Relaxed structures: Fm-3m Pt(100) on Cmce Ba2PdF6(100)

5 cells of Pt(100) on 1 of Ba2PdF6(100), with [031] along [001]; the film is strained by −1.3% and −1.3% in the plane and +2.1% along its normal. The learned potential PET-MAD placed the film on the substrate, for up to three pairs of terminations. DFT then relaxed up to 6 Å on each side of the interface, with the rest of the substrate held and the rest of the film rigid, and the same atoms of each slab alone.

The interface (Ba12F36Pd6Pt30), relaxed in r2SCAN+rVV10:
84
Lattice="6.1398 0 0 0 6.141 0 0 0 50.4" pbc="T T F"
F 1.495 1.486 6.757
F 4.655 4.646 6.761
Ba 0.005 3.067 7.98
Ba 3.072 6.137 7.979
F 5.14 1 9.326
F 1.003 5.144 9.32
F 2.086 2.078 9.383
F 4.071 4.059 9.39
Pd 0.001 0 10.734
Pd 3.074 3.067 10.764
F 5.154 0.982 12.149
F 2.084 2.089 12.149
F 4.056 4.052 12.149
F 0.986 5.159 12.149
Ba 3.07 0 13.479
Ba 0 3.071 13.479
F 1.535 1.502 15.008
F 4.605 1.568 15.008
F 1.535 4.573 15.008
F 4.605 4.639 15.008
Ba 0 0 16.537
Ba 3.07 3.071 16.537
F 4.056 0.982 17.867
F 0.986 2.089 17.867
F 5.154 4.052 17.867
F 2.084 5.159 17.867
Pd 3.07 0 19.271
Pd 0 3.071 19.271
F 4.056 0.982 20.674
F 0.986 2.089 20.674
F 5.154 4.052 20.674
F 2.084 5.159 20.674
Ba 0 0 22.004
Ba 3.07 3.071 22.004
F 1.535 1.502 23.533
F 4.605 1.568 23.533
F 1.535 4.573 23.533
F 4.605 4.639 23.533
Ba 3.07 0 25.063
Ba 0 3.071 25.063
F 5.166 0.98 26.407
F 2.108 2.114 26.366
F 4.073 4.068 26.398
F 0.982 5.16 26.411
Pd 0.015 0.014 27.817
Pd 3.077 3.082 27.791
F 5.153 1.07 29.173
F 2.087 2.123 29.196
F 4.042 4.025 29.232
F 1.039 5.128 29.179
Ba 3.103 0.024 30.468
Ba 0.012 3.105 30.555
F 1.056 1.01 31.539
F 5.231 5.287 31.505
Pt 1.485 0.726 33.614
Pt 3.878 2.027 33.632
Pt 2.547 4.357 33.649
Pt 4.954 5.657 33.605
Pt 0.145 3.191 33.805
Pt 3.212 0.119 35.6
Pt 5.654 1.317 35.635
Pt 0.764 5.066 35.641
Pt 1.993 2.555 35.666
Pt 4.433 3.822 35.661
Pt 1.375 0.724 37.631
Pt 3.828 1.963 37.634
Pt 0.139 3.189 37.625
Pt 2.593 4.415 37.634
Pt 5.043 5.655 37.628
Pt 3.208 0.119 39.624
Pt 5.664 1.347 39.624
Pt 1.98 2.575 39.624
Pt 4.436 3.803 39.624
Pt 0.752 5.031 39.624
Pt 1.365 0.731 41.625
Pt 3.821 1.96 41.625
Pt 0.137 3.188 41.625
Pt 2.593 4.416 41.625
Pt 5.049 5.644 41.625
Pt 3.205 0.118 43.576
Pt 5.661 1.346 43.576
Pt 1.977 2.574 43.576
Pt 4.433 3.803 43.576
Pt 0.749 5.031 43.576

The strained slab of Fm-3m Pt(100) alone (Pt30), relaxed in r2SCAN+rVV10:
30
Lattice="6.1398 0 0 0 6.141 0 0 0 23.04" pbc="T T F"
Pt 1.373 0.74 6.588
Pt 3.829 1.968 6.588
Pt 0.145 3.196 6.588
Pt 2.601 4.425 6.588
Pt 5.057 5.653 6.588
Pt 3.215 0.126 8.533
Pt 5.671 1.354 8.533
Pt 1.987 2.582 8.533
Pt 4.443 3.811 8.533
Pt 0.759 5.039 8.533
Pt 1.373 0.74 10.52
Pt 3.829 1.968 10.52
Pt 0.145 3.196 10.52
Pt 2.601 4.424 10.52
Pt 5.057 5.652 10.52
Pt 3.215 0.125 12.516
Pt 5.67 1.353 12.516
Pt 1.986 2.582 12.516
Pt 4.442 3.81 12.516
Pt 0.759 5.038 12.516
Pt 1.372 0.738 14.517
Pt 3.828 1.966 14.517
Pt 0.144 3.194 14.517
Pt 2.6 4.423 14.517
Pt 5.056 5.651 14.517
Pt 3.212 0.125 16.468
Pt 5.668 1.353 16.468
Pt 1.984 2.581 16.468
Pt 4.44 3.809 16.468
Pt 0.756 5.037 16.468
